Relaxed point defects in Zn2TeSe (R3m)

Each is one defect in a periodic cell, named by the atoms that it adds and removes. Nearby atoms may have rearranged, and its site needn't be the most stable one. Unless it was free, the lattice is the bulk crystal's, which may come from another functional.

One Se vacancy (Se11Te12Zn24, charge +2), loosely relaxed in r2SCAN+rVV10:
47
Lattice="-8.3007 2.3962 -6.7714 -2.0752 -8.3867 -6.7714 -10.3758 1.1981 6.7714" pbc="T T T"
Zn -10.363 -3.548 -10.385
Te -12.42 -4.811 -9.436
Te -8.321 -4.803 -9.424
Zn -13.03 -4.469 -6.984
Zn -7.7 -4.451 -6.969
Zn -16.641 -4.799 -6.78
Zn -10.372 -1.166 -6.841
Se -16.604 -2.401 -6.084
Se -8.27 -2.306 -6.051
Se -14.594 -6.015 -6.029
Se -6.13 -6.011 -6.047
Se -12.453 -2.344 -6.043
Se -10.396 1.186 -6.034
Zn -16.622 -2.403 -3.652
Zn -6.187 -5.956 -3.619
Zn -14.542 -5.948 -3.59
Zn -12.522 -2.402 -3.61
Zn -8.252 -2.375 -3.622
Zn -4.159 -2.402 -3.626
Zn -14.569 1.143 -3.61
Zn -10.423 1.166 -3.605
Zn -6.174 1.188 -3.614
Zn -10.358 -5.973 -2.98
Te -8.226 -7.243 -2.666
Te -2.086 -3.581 -2.664
Te -10.385 -3.49 -2.663
Te -12.47 -0.013 -2.65
Te -8.301 0.037 -2.666
Te -4.14 -0.017 -2.664
Te -14.561 -3.583 -2.634
Te -6.222 -3.592 -2.636
Te -16.611 -0.032 -2.628
Zn -8.314 -0.655 -0.214
Zn -4.119 -0.008 -0.069
Zn -14.441 -3.582 -0.007
Zn -10.398 -3.63 -0.007
Zn -6.228 -3.593 -0.01
Zn -12.478 -0.016 -0.047
Zn -0.044 -0.019 0.001
Zn -16.545 0.068 -0.001
Se -12.435 -4.825 0.723
Se -14.52 -1.197 0.718
Se -10.432 -1.246 0.738
Se -6.183 -1.22 0.729
Se -16.626 2.43 0.722
Zn -10.347 -1.235 3.177
Te -10.424 1.167 4.12

One Se vacancy (Se11Te12Zn24, charge -2), loosely relaxed in r2SCAN+rVV10:
47
Lattice="-8.3007 2.3962 -6.7714 -2.0752 -8.3867 -6.7714 -10.3758 1.1981 6.7714" pbc="T T T"
Zn -10.404 -3.626 -10.329
Te -8.325 -4.842 -9.328
Te -12.425 -4.803 -9.19
Zn -16.671 -4.782 -6.944
Zn -6.326 -1.299 -6.776
Zn -8.565 -5.583 -6.671
Zn -10.315 -1.243 -6.728
Zn -12.338 -4.811 -6.399
Se -14.645 -5.954 -6.085
Se -8.342 -2.592 -6.05
Se -6.134 -6.058 -5.97
Se -16.641 -2.409 -6.044
Se -12.48 -2.299 -6.018
Se -10.272 1.188 -6.027
Zn -10.789 -5.711 -4.741
Zn -6.271 1.19 -3.651
Zn -14.556 -6.014 -3.637
Zn -16.636 -2.412 -3.578
Zn -12.406 -2.351 -3.57
Zn -8.351 -2.42 -3.608
Zn -4.16 -2.401 -3.587
Zn -10.316 1.247 -3.55
Zn -6.226 -6.089 -3.491
Zn -14.501 1.288 -3.542
Te -8.525 -7.042 -2.815
Te -10.394 -3.72 -2.715
Te -16.615 0.005 -2.651
Te -14.527 -3.594 -2.645
Te -6.236 -3.615 -2.63
Te -2.059 -3.585 -2.633
Te -12.435 0.044 -2.604
Te -8.286 -0.025 -2.561
Te -4.171 0.003 -2.608
Zn -12.4 -7.154 -0.118
Zn -10.354 -3.482 -0.052
Zn -14.508 -3.607 0.006
Zn -6.245 -3.574 0.013
Zn -12.41 0.017 0.041
Zn -4.059 -0.049 0.061
Zn -7.715 0.619 0.066
Se -12.419 -4.775 0.745
Se -14.542 -1.207 0.726
Se -10.28 -1.084 0.667
Se -16.627 2.349 0.676
Se -6.134 -1.221 0.768
Zn -10.386 -1.157 3.096
Te -10.291 1.278 3.974

One Se vacancy (Se11Te12Zn24, charge -1, atomic moments summing to 0.5 μB), loosely relaxed in r2SCAN+rVV10:
47
Lattice="-8.3007 2.3962 -6.7714 -2.0752 -8.3867 -6.7714 -10.3758 1.1981 6.7714" pbc="T T T"
Zn -10.402 -3.62 -10.345
Te -8.353 -4.85 -9.294
Te -12.431 -4.803 -9.229
Zn -16.658 -4.768 -6.898
Zn -4.165 -4.798 -6.772
Zn -6.294 -1.29 -6.791
Zn -10.327 -1.227 -6.74
Zn -8.577 -5.273 -6.597
Zn -12.351 -4.813 -6.47
Se -14.593 -5.974 -6.089
Se -10.268 1.204 -6.053
Se -6.203 -6.043 -5.975
Se -8.341 -2.564 -6.02
Se -16.645 -2.409 -6.027
Se -12.467 -2.331 -6.017
Zn -10.541 -5.888 -4.607
Zn -14.55 -6.016 -3.639
Zn -16.648 -2.421 -3.552
Zn -12.432 -2.36 -3.569
Zn -8.343 -2.397 -3.563
Zn -4.154 -2.403 -3.592
Zn -10.314 1.245 -3.581
Zn -6.259 1.186 -3.635
Zn -14.513 1.255 -3.563
Zn -6.238 -6.067 -3.501
Te -8.509 -7.075 -2.798
Te -10.402 -3.737 -2.767
Te -16.624 0 -2.656
Te -14.539 -3.606 -2.642
Te -6.233 -3.608 -2.621
Te -2.057 -3.588 -2.635
Te -12.431 0.041 -2.63
Te -4.161 -0.002 -2.62
Te -8.288 0.011 -2.525
Zn -12.371 -7.153 -0.135
Zn -10.37 -3.535 -0.063
Zn -6.251 -3.575 0.013
Zn -12.4 -0.013 0.015
Zn -4.076 -0.039 0.043
Zn -7.868 0.594 0.126
Se -10.277 -1.122 0.645
Se -12.443 -4.786 0.727
Se -14.534 -1.205 0.723
Se -16.61 2.349 0.687
Se -6.169 -1.183 0.754
Zn -10.389 -1.18 3.076
Te -10.273 1.268 3.924

One Se vacancy (Se11Te12Zn24, charge -3, atomic moments summing to 0.5 μB), loosely relaxed in r2SCAN+rVV10:
47
Lattice="-8.3007 2.3962 -6.7714 -2.0752 -8.3867 -6.7714 -10.3758 1.1981 6.7714" pbc="T T T"
Zn -10.392 -3.648 -10.333
Te -8.315 -4.827 -9.289
Te -12.443 -4.799 -9.224
Zn -16.642 -4.784 -6.917
Zn -6.304 -1.208 -6.772
Zn -10.345 -1.22 -6.732
Zn -8.557 -5.262 -6.513
Zn -12.368 -4.826 -6.42
Se -14.667 -6.002 -6.071
Se -6.113 -6.05 -5.991
Se -16.632 -2.403 -6.043
Se -8.305 -2.442 -6.026
Se -12.49 -2.302 -6.037
Se -10.295 1.185 -6.005
Zn -10.634 -5.805 -5.103
Zn -14.517 -6.042 -3.626
Zn -16.64 -2.412 -3.574
Zn -12.376 -2.392 -3.591
Zn -8.364 -2.366 -3.566
Zn -4.167 -2.412 -3.591
Zn -6.28 1.201 -3.61
Zn -14.475 1.28 -3.559
Zn -6.233 -6.082 -3.521
Zn -10.302 1.223 -3.523
Te -8.491 -7.072 -2.772
Te -10.374 -3.788 -2.775
Te -14.52 -3.604 -2.656
Te -16.604 0.017 -2.657
Te -6.248 -3.61 -2.63
Te -2.071 -3.601 -2.631
Te -12.432 0.005 -2.618
Te -4.164 -0.004 -2.617
Te -8.274 0.002 -2.47
Zn -10.392 -3.555 -0.103
Zn -14.496 -3.633 0
Zn -6.237 -3.553 0.02
Zn -12.443 -0.027 0.028
Zn -4.064 -0.037 0.053
Zn -7.83 0.637 0.279
Se -12.425 -4.826 0.739
Se -14.566 -1.223 0.722
Se -10.381 -1.207 0.664
Se -16.627 2.4 0.707
Se -6.132 -1.2 0.755
Zn -10.401 -1.162 3.091
Te -10.249 1.267 3.963
Zn -10.365 1.194 6.613

One Te vacancy (Se12Te11Zn24, charge +2), relaxed in r2SCAN+rVV10:
47
Lattice="-8.3007 2.3962 -6.7714 -2.0752 -8.3867 -6.7714 -10.3758 1.1981 6.7714" pbc="T T T"
Zn -10.752 -3.379 -10.579
Te -12.396 -4.861 -9.384
Zn -16.551 -4.816 -6.812
Zn -12.443 -4.751 -6.738
Zn -10.417 -1.224 -6.747
Zn -8.285 -4.786 -6.22
Se -14.5 -5.99 -6.076
Se -10.37 -5.987 -6.053
Se -16.621 -2.412 -6.13
Se -10.402 1.184 -6.087
Se -6.202 -6 -6.04
Se -12.477 -2.39 -6.035
Se -8.297 -2.374 -6.04
Zn -16.237 -2.186 -3.818
Zn -6.23 0.771 -3.805
Zn -14.499 -6.021 -3.663
Zn -10.438 1.165 -3.675
Zn -10.367 -5.98 -3.592
Zn -6.178 -6.019 -3.571
Zn -12.483 -2.415 -3.592
Zn -4.137 -2.38 -3.583
Zn -8.304 -2.343 -3.57
Zn -14.56 1.185 -3.592
Te -8.296 -7.197 -2.657
Te -10.383 -3.579 -2.654
Te -6.224 -3.594 -2.668
Te -12.481 -0.017 -2.652
Te -14.579 -3.653 -2.63
Te -2.036 -3.597 -2.618
Te -16.678 -0.014 -2.628
Te -4.133 0.045 -2.612
Te -8.339 0.079 -2.613
Zn -6.218 -3.592 -0.055
Zn -14.534 -3.541 -0.001
Zn -10.366 -3.538 -0.038
Zn -16.562 -0.028 -0.001
Zn -12.434 0.014 -0.035
Zn -8.264 -0.012 0.034
Zn -4.199 -0.024 0.03
Zn -0.047 -0.023 -0.036
Se -12.438 -4.796 0.649
Se -14.5 -1.18 0.74
Se -10.369 -1.174 0.691
Se -6.237 -1.225 0.737
Se -16.605 2.413 0.65
Zn -10.39 -1.166 3.102
Te -10.366 1.196 4.114

One Te vacancy (Se12Te11Zn24, charge -2), loosely relaxed in r2SCAN+rVV10:
47
Lattice="-8.3007 2.3962 -6.7714 -2.0752 -8.3867 -6.7714 -10.3758 1.1981 6.7714" pbc="T T T"
Zn -8.046 -6.494 -10.449
Te -12.307 -4.699 -9.461
Zn -9.556 -4.022 -9.424
Zn -8.691 -4.453 -7.192
Zn -16.628 -4.794 -6.874
Zn -12.506 -4.808 -6.83
Zn -10.376 -1.092 -6.827
Zn -4.068 -4.906 -6.744
Se -6.318 -5.899 -6.187
Se -14.558 -6 -6.054
Se -16.633 -2.446 -6.06
Se -12.472 -2.38 -6.069
Se -10.404 1.272 -6.054
Se -10.425 -5.952 -6.021
Se -8.334 -2.262 -5.966
Zn -6.174 -6.017 -3.752
Zn -14.504 -6.027 -3.574
Zn -10.311 -5.919 -3.578
Zn -17.207 -3.144 -3.598
Zn -12.557 -2.419 -3.623
Zn -4.126 -2.427 -3.607
Zn -14.66 1.025 -3.634
Zn -10.366 1.268 -3.588
Zn -8.251 -2.176 -3.522
Te -8.262 -7.293 -2.743
Te -2.058 -3.708 -2.664
Te -6.265 -3.626 -2.678
Te -10.384 -3.485 -2.653
Te -16.699 -0.379 -2.722
Te -12.453 0.002 -2.658
Te -4.217 0.018 -2.71
Te -8.117 0.305 -2.693
Te -14.655 -3.612 -2.638
Zn -16.617 -0.02 -0.093
Zn -8.31 0.059 -0.055
Zn -4.157 0.088 -0.064
Zn -12.416 -7.113 0.001
Zn -10.419 -3.647 -0.006
Zn -6.272 -3.622 -0.033
Zn -12.448 -0.023 0.003
Se -16.588 2.371 0.639
Se -14.522 -1.236 0.703
Se -10.354 -1.196 0.719
Se -6.25 -1.21 0.685
Se -12.375 -4.825 0.906
Zn -10.339 -1.252 3.218
Te -10.322 1.186 4.126

One Te vacancy (Se12Te11Zn24, charge +1, atomic moments summing to 0.6 μB), relaxed in r2SCAN+rVV10:
47
Lattice="-8.3007 2.3962 -6.7714 -2.0752 -8.3867 -6.7714 -10.3758 1.1981 6.7714" pbc="T T T"
Zn -10.78 -3.367 -10.594
Te -12.404 -4.858 -9.382
Zn -16.554 -4.808 -6.811
Zn -12.446 -4.761 -6.73
Zn -10.411 -1.227 -6.731
Se -14.513 -5.991 -6.081
Se -10.39 -6 -6.056
Zn -8.292 -4.786 -6.129
Se -16.614 -2.406 -6.14
Se -10.405 1.182 -6.087
Se -6.193 -6 -6.046
Se -12.477 -2.394 -6.042
Se -8.289 -2.36 -6.043
Zn -16.205 -2.162 -3.836
Zn -6.232 0.731 -3.829
Zn -14.502 -6.019 -3.67
Zn -10.436 1.165 -3.678
Zn -10.373 -5.987 -3.602
Zn -6.18 -6.013 -3.585
Zn -12.483 -2.42 -3.604
Zn -4.137 -2.385 -3.592
Zn -8.303 -2.35 -3.581
Zn -14.562 1.187 -3.599
Te -8.294 -7.192 -2.667
Te -10.382 -3.585 -2.664
Te -6.225 -3.594 -2.663
Te -12.483 -0.021 -2.655
Te -14.578 -3.648 -2.624
Te -2.038 -3.599 -2.615
Te -16.675 -0.011 -2.621
Te -4.134 0.041 -2.616
Te -8.337 0.072 -2.617
Zn -6.212 -3.584 -0.041
Zn -14.523 -3.549 0.024
Zn -10.361 -3.541 -0.037
Zn -16.56 -0.014 0.022
Zn -12.432 0.016 -0.028
Zn -8.271 -0.01 0.037
Zn -4.196 -0.017 0.038
Zn -0.052 -0.022 -0.029
Se -12.421 -4.8 0.647
Se -16.602 2.431 0.643
Se -14.493 -1.178 0.733
Se -10.373 -1.181 0.686
Se -6.237 -1.219 0.733
Zn -10.393 -1.171 3.096
Te -10.372 1.193 4.112

One Te vacancy (Se12Te11Zn24, charge -3, atomic moments summing to 0.5 μB), relaxed in r2SCAN+rVV10:
47
Lattice="-8.3007 2.3962 -6.7714 -2.0752 -8.3867 -6.7714 -10.3758 1.1981 6.7714" pbc="T T T"
Zn -8.023 -6.438 -10.299
Te -12.183 -4.703 -9.457
Zn -9.226 -3.996 -9.359
Zn -8.51 -4.698 -7.157
Zn -16.66 -4.805 -6.856
Zn -12.478 -4.827 -6.847
Zn -10.336 -1.124 -6.829
Se -14.563 -5.99 -6.066
Se -6.3 -5.944 -6.121
Se -16.67 -2.419 -6.141
Se -12.477 -2.387 -6.082
Se -10.451 -6.006 -5.97
Se -8.309 -2.301 -5.973
Se -10.395 1.247 -6.037
Zn -6.079 -6.04 -3.674
Zn -17.367 -2.987 -3.732
Zn -14.533 -5.996 -3.578
Zn -12.595 -2.419 -3.637
Zn -4.071 -2.44 -3.589
Zn -8.259 -2.182 -3.554
Zn -14.64 1.064 -3.618
Zn -10.326 1.267 -3.565
Zn -10.338 -5.953 -3.546
Te -8.239 -7.27 -2.723
Te -2.041 -3.78 -2.662
Te -14.77 -3.554 -2.737
Te -6.251 -3.611 -2.683
Te -10.413 -3.49 -2.685
Te -16.677 -0.294 -2.723
Te -12.437 0.007 -2.664
Te -4.216 0.003 -2.699
Te -8.108 0.258 -2.658
Zn -14.505 -3.668 -0.092
Zn -16.647 0.041 -0.082
Zn -4.15 0.055 -0.06
Zn -12.428 -7.102 0.001
Zn -10.493 -3.638 -0.044
Zn -6.27 -3.615 -0.043
Zn -12.49 -0.012 -0.006
Zn -8.357 0.04 -0.034
Se -14.556 -1.216 0.701
Se -10.406 -1.207 0.722
Se -6.263 -1.21 0.694
Se -16.612 2.404 0.7
Se -12.487 -4.778 0.782
Zn -10.381 -1.256 3.222
Te -10.369 1.179 4.132

One interstitial Se atom (Se13Te12Zn24, charge -2), loosely relaxed in r2SCAN+rVV10:
49
Lattice="-8.3007 2.3962 -6.7714 -2.0752 -8.3867 -6.7714 -10.3758 1.1981 6.7714" pbc="T T T"
Zn -10.347 -3.596 -10.405
Te -12.435 -4.837 -9.474
Te -8.277 -4.803 -9.456
Zn -12.489 -5.098 -6.865
Zn -10.052 -0.747 -6.911
Zn -8.227 -4.789 -6.834
Zn -4.27 -4.944 -6.749
Zn -16.398 -4.765 -6.741
Se -12.26 -0.258 -6.237
Se -9.794 1.621 -6.169
Se -10.323 -5.923 -6.112
Se -16.683 -2.364 -6.09
Se -8.306 -2.359 -6.107
Se -6.289 -6.163 -6.046
Se -13.286 -3.176 -5.838
Zn -10.372 1.199 -3.852
Zn -14.505 -6.016 -3.653
Zn -10.303 -5.946 -3.681
Zn -12.529 -2.462 -3.714
Zn -16.563 -2.411 -3.659
Zn -8.294 -2.368 -3.663
Zn -14.587 1.215 -3.713
Zn -6.23 -6.019 -3.618
Zn -4.165 -2.417 -3.611
Zn -6.184 1.166 -3.618
Te -12.486 -0.029 -2.761
Te -6.258 -3.615 -2.675
Te -2.027 -3.577 -2.726
Te -10.395 -3.548 -2.716
Te -16.626 -0.011 -2.663
Te -8.337 0.034 -2.72
Te -8.292 -7.206 -2.621
Te -14.583 -3.667 -2.556
Te -4.128 -0.033 -2.641
Zn -12.659 -0.182 -0.154
Zn -11.95 -6.935 -0.071
Zn -10.342 -3.495 -0.066
Zn -8.534 0.135 -0.087
Zn -6.171 -3.538 -0.021
Zn -4.148 -0.322 0.001
Zn -16.607 -0.004 -0.031
Se -10.499 -1.135 0.633
Se -12.381 -4.627 0.698
Se -14.646 -1.334 0.713
Se -6.662 -1.068 0.685
Se -12.485 2.089 0.683
Se -16.37 2.384 0.714
Zn -10.35 -1.162 3.059
Te -10.281 1.238 4.059

One interstitial Se atom (Se13Te12Zn24, charge -1, atomic moments summing to 0.7 μB), relaxed in r2SCAN+rVV10:
49
Lattice="-8.3007 2.3962 -6.7714 -2.0752 -8.3867 -6.7714 -10.3758 1.1981 6.7714" pbc="T T T"
Zn -10.343 -3.59 -10.411
Te -12.445 -4.788 -9.463
Te -8.291 -4.804 -9.453
Zn -9.935 -0.844 -6.962
Zn -12.496 -5.028 -6.868
Zn -16.519 -4.766 -6.781
Zn -8.226 -4.806 -6.829
Zn -4.28 -4.908 -6.719
Se -12.172 -0.556 -6.296
Se -6.289 -6.162 -6.063
Se -10.344 -5.92 -6.11
Se -16.736 -2.365 -6.097
Se -8.23 -2.383 -6.107
Se -9.956 1.552 -6.13
Se -13.26 -3.049 -5.802
Zn -10.339 1.221 -3.754
Zn -10.323 -5.951 -3.677
Zn -16.599 -2.395 -3.665
Zn -8.287 -2.369 -3.667
Zn -14.551 1.205 -3.677
Zn -14.528 -6.012 -3.626
Zn -6.249 -6.018 -3.649
Zn -12.561 -2.461 -3.571
Zn -4.144 -2.425 -3.62
Zn -6.175 1.176 -3.63
Te -1.978 -3.562 -2.774
Te -10.389 -3.553 -2.717
Te -6.249 -3.619 -2.691
Te -16.603 -0.005 -2.675
Te -12.452 -0.002 -2.741
Te -8.305 0.025 -2.716
Te -8.304 -7.201 -2.644
Te -4.139 -0.053 -2.638
Te -14.628 -3.659 -2.54
Zn -12.099 -6.953 -0.092
Zn -10.396 -3.49 -0.071
Zn -6.337 -3.522 -0.062
Zn -12.578 -0.091 -0.123
Zn -8.425 0.127 -0.088
Zn -4.132 -0.401 -0.018
Zn -16.551 -0.005 -0.042
Se -10.428 -1.115 0.611
Se -12.421 -4.65 0.692
Se -14.577 -1.291 0.702
Se -6.514 -1.092 0.69
Se -12.517 2.216 0.7
Se -16.473 2.391 0.698
Zn -10.305 -1.151 3.03
Te -10.31 1.238 4.054

One interstitial Te atom (Se12Te13Zn24, charge -2), loosely relaxed in r2SCAN+rVV10:
49
Lattice="-8.3007 2.3962 -6.7714 -2.0752 -8.3867 -6.7714 -10.3758 1.1981 6.7714" pbc="T T T"
Zn -10.383 -3.572 -10.327
Te -12.493 -4.763 -9.429
Te -8.377 -4.833 -9.292
Zn -10.674 -1.111 -6.856
Zn -12.398 -4.616 -6.786
Zn -16.632 -4.797 -6.72
Zn -14.806 -1.371 -6.657
Zn -8.44 -4.9 -6.632
Se -10.318 1.225 -6.124
Se -6.618 -6.515 -6.013
Se -10.529 -6.089 -6.025
Se -14.424 -5.751 -6.025
Se -9.02 -2.533 -5.989
Se -12.646 -2.311 -6.003
Te -6.008 -3.412 -5.892
Se -16.777 -2.493 -5.846
Zn -4.364 -2.522 -3.941
Zn -6.345 -6.047 -3.66
Zn -8.407 -2.488 -3.654
Zn -10.249 1.253 -3.71
Zn -14.567 -6.006 -3.586
Zn -10.398 -6.012 -3.597
Zn -12.483 -2.392 -3.58
Zn -14.525 1.167 -3.604
Zn -6.196 1.197 -3.568
Zn -16.655 -2.427 -3.391
Te -12.322 0.07 -2.759
Te -2.222 -3.541 -2.727
Te -4.178 -0.156 -2.728
Te -8.274 -0.063 -2.669
Te -8.375 -7.252 -2.564
Te -14.532 -3.612 -2.564
Te -10.468 -3.643 -2.552
Te -16.605 0.012 -2.576
Te -6.396 -3.704 -2.44
Zn -11.731 0.417 -0.204
Zn -4.223 -0.296 -0.079
Zn -12.42 -7.161 -0.039
Zn -14.133 -3.061 0.004
Zn -8.128 -0.046 -0.024
Zn -15.912 0.121 -0.02
Zn -10.414 -3.622 0.058
Se -13.616 -0.67 0.571
Se -6.246 -1.406 0.748
Se -10.121 -1.233 0.745
Se -12.472 -4.773 0.772
Se -16.589 2.391 0.758
Zn -10.405 -1.234 3.185
Te -10.401 1.176 4.127

One interstitial Te atom (Se12Te13Zn24, charge -1, atomic moments summing to 0.7 μB), loosely relaxed in r2SCAN+rVV10:
49
Lattice="-8.3007 2.3962 -6.7714 -2.0752 -8.3867 -6.7714 -10.3758 1.1981 6.7714" pbc="T T T"
Zn -10.4 -3.613 -10.332
Te -12.44 -4.818 -9.351
Te -8.326 -4.821 -9.385
Zn -8.345 -5.043 -6.769
Zn -16.537 -4.704 -6.753
Zn -10.593 -1.121 -6.833
Zn -12.369 -4.712 -6.719
Zn -4.412 -4.653 -6.707
Te -6.604 -3.016 -6.175
Se -10.266 1.173 -6.058
Se -6.269 -6.354 -6.02
Se -10.444 -6.182 -6.028
Se -14.44 -5.852 -6.016
Se -16.711 -2.388 -5.956
Se -12.647 -2.355 -5.996
Se -9.417 -2.852 -5.725
Zn -4.137 -2.396 -3.732
Zn -14.405 1.24 -3.707
Zn -14.506 -5.95 -3.579
Zn -10.366 -6.002 -3.593
Zn -6.208 -6.044 -3.615
Zn -12.443 -2.405 -3.552
Zn -10.279 1.2 -3.628
Zn -6.173 1.187 -3.613
Zn -8.368 -2.512 -3.543
Zn -16.61 -2.384 -3.506
Te -2.067 -3.593 -2.655
Te -8.241 -0.073 -2.694
Te -12.355 0.028 -2.667
Te -4.112 -0.035 -2.675
Te -16.484 0.082 -2.74
Te -8.291 -7.192 -2.614
Te -14.543 -3.577 -2.569
Te -6.206 -3.646 -2.612
Te -10.457 -3.666 -2.458
Zn -15.966 0.348 -0.191
Zn -12.419 -7.109 -0.002
Zn -6.384 -3.68 -0.005
Zn -4.077 -0.214 -0.049
Zn -8.196 -0.112 -0.047
Zn -12.019 0.226 -0.045
Zn -10.526 -3.655 0.121
Se -6.157 -1.297 0.656
Se -10.219 -1.249 0.743
Se -13.955 -0.977 0.666
Se -16.522 2.525 0.723
Se -12.616 -4.762 0.79
Zn -10.339 -1.188 3.182
Te -10.373 1.197 4.15

Se in place of one Zn atom (Se13Te12Zn23, charge +2), relaxed in r2SCAN+rVV10:
48
Lattice="-8.3007 2.3962 -6.7714 -2.0752 -8.3867 -6.7714 -10.3758 1.1981 6.7714" pbc="T T T"
Zn -10.375 -5.986 -13.349
Zn -10.391 -3.575 -10.366
Te -8.315 -4.81 -9.477
Te -12.505 -4.782 -9.442
Zn -8.262 -4.77 -6.877
Zn -12.48 -4.762 -6.824
Zn -4.163 -4.777 -6.776
Zn -10.358 -1.189 -6.78
Zn -6.213 -1.219 -6.772
Zn -16.621 -4.79 -6.614
Se -10.37 -5.989 -6.344
Se -14.512 -5.992 -6.058
Se -6.239 -5.985 -6.1
Se -16.578 -2.385 -6.053
Se -12.436 -2.393 -6.079
Se -8.297 -2.412 -6.1
Se -10.382 1.191 -6.033
Zn -6.207 -5.92 -3.7
Zn -12.513 -2.381 -3.666
Zn -8.22 -2.431 -3.701
Zn -14.547 1.131 -3.662
Zn -14.557 -5.942 -3.639
Zn -16.607 -2.406 -3.62
Zn -4.137 -2.394 -3.627
Zn -10.354 1.205 -3.604
Zn -6.217 1.163 -3.6
Se -10.408 -6.01 -3.5
Te -8.318 -0.066 -2.678
Te -8.204 -7.238 -2.552
Te -14.53 -3.589 -2.638
Te -6.203 -3.592 -2.639
Te -2.066 -3.574 -2.639
Te -10.365 -3.486 -2.554
Te -16.596 -0.016 -2.632
Te -12.436 0.005 -2.642
Te -4.128 -0.01 -2.636
Zn -8.285 -0.04 -0.061
Zn -6.199 -3.581 -0.012
Zn -12.458 -0.007 0.001
Zn -4.135 0.002 -0.004
Zn -10.379 -3.609 0.155
Se -12.472 -4.775 0.736
Se -14.518 -1.199 0.714
Se -10.366 -1.186 0.712
Se -6.218 -1.19 0.696
Se -16.602 2.368 0.733
Zn -10.34 -1.258 3.129
Te -10.485 1.13 4.266

Se in place of one Zn atom (Se13Te12Zn23, charge +1, atomic moments summing to 0.6 μB), relaxed in r2SCAN+rVV10:
48
Lattice="-8.3007 2.3962 -6.7714 -2.0752 -8.3867 -6.7714 -10.3758 1.1981 6.7714" pbc="T T T"
Zn -10.393 -3.61 -10.4
Te -12.502 -4.784 -9.453
Te -8.293 -4.792 -9.502
Zn -8.333 -4.815 -6.89
Zn -12.393 -4.806 -6.819
Zn -10.37 -1.196 -6.778
Zn -16.564 -4.804 -6.657
Zn -8.334 2.372 -6.631
Se -10.354 -5.984 -6.232
Se -6.236 -5.976 -6.142
Se -16.578 -2.386 -6.079
Se -12.442 -2.407 -6.088
Se -8.29 -2.42 -6.139
Se -14.476 -6 -6.049
Se -10.416 1.173 -6.012
Zn -6.176 -5.906 -3.747
Zn -12.495 -2.4 -3.672
Zn -8.202 -2.394 -3.744
Zn -14.551 1.157 -3.667
Zn -14.592 -5.958 -3.642
Zn -16.587 -2.389 -3.648
Zn -4.124 -2.389 -3.628
Zn -10.392 1.19 -3.585
Zn -6.241 1.187 -3.635
Se -10.416 -6.017 -3.023
Te -14.524 -3.598 -2.65
Te -6.204 -3.583 -2.664
Te -8.317 -0.046 -2.686
Te -2.083 -3.62 -2.645
Te -16.601 0.001 -2.647
Te -12.471 -0.016 -2.635
Te -4.176 -0.004 -2.647
Te -8.103 -7.247 -2.547
Te -10.324 -3.399 -2.547
Zn -8.279 0.05 -0.054
Zn -14.517 -3.586 -0.013
Zn -6.201 -3.583 -0.026
Zn -16.588 -0.007 -0.011
Zn -12.453 -0.007 0.009
Zn -4.149 -0.004 -0.007
Zn -10.366 -3.562 0.114
Se -12.446 -4.789 0.702
Se -14.522 -1.201 0.711
Se -10.354 -1.157 0.721
Se -6.23 -1.191 0.688
Se -16.591 2.39 0.696
Zn -10.375 -1.275 3.127
Te -10.621 1.052 4.282

Te in place of one Zn atom (Se12Te13Zn23, charge +2), loosely relaxed in r2SCAN+rVV10:
48
Lattice="-8.3007 2.3962 -6.7714 -2.0752 -8.3867 -6.7714 -10.3758 1.1981 6.7714" pbc="T T T"
Zn -10.378 -5.996 -13.315
Zn -10.388 -3.59 -10.369
Te -12.501 -4.79 -9.464
Te -8.281 -4.786 -9.507
Zn -8.216 -4.75 -6.914
Zn -12.489 -4.745 -6.855
Zn -10.357 -1.19 -6.777
Zn -16.594 -4.794 -6.591
Se -10.347 -5.976 -6.491
Se -6.227 -5.985 -6.106
Se -16.565 -2.381 -6.065
Se -12.436 -2.392 -6.075
Se -8.289 -2.409 -6.103
Se -14.487 -5.996 -6.033
Se -10.396 1.182 -6.016
Zn -6.196 -5.924 -3.708
Zn -12.523 -2.375 -3.666
Zn -8.219 -2.411 -3.705
Zn -14.549 1.122 -3.664
Zn -14.597 -5.953 -3.618
Te -10.428 -6.021 -3.572
Zn -16.572 -2.384 -3.635
Zn -4.148 -2.399 -3.616
Zn -10.385 1.189 -3.593
Zn -6.224 1.18 -3.597
Te -8.319 -0.05 -2.696
Te -14.524 -3.597 -2.634
Te -6.22 -3.6 -2.646
Te -2.091 -3.603 -2.632
Te -16.605 -0.001 -2.631
Te -12.457 -0.003 -2.621
Te -4.166 -0.017 -2.628
Te -8.131 -7.284 -2.516
Te -10.37 -3.399 -2.511
Zn -8.276 -0.058 -0.088
Zn -14.525 -3.577 0
Zn -6.194 -3.579 -0.023
Zn -16.58 -0.015 0.001
Zn -12.457 -0.009 0.021
Zn -4.136 -0.002 -0.002
Zn -10.37 -3.595 0.185
Se -12.461 -4.778 0.735
Se -14.519 -1.2 0.726
Se -10.357 -1.168 0.735
Se -6.217 -1.192 0.698
Se -16.589 2.374 0.734
Zn -10.376 -1.272 3.148
Te -10.591 1.074 4.336
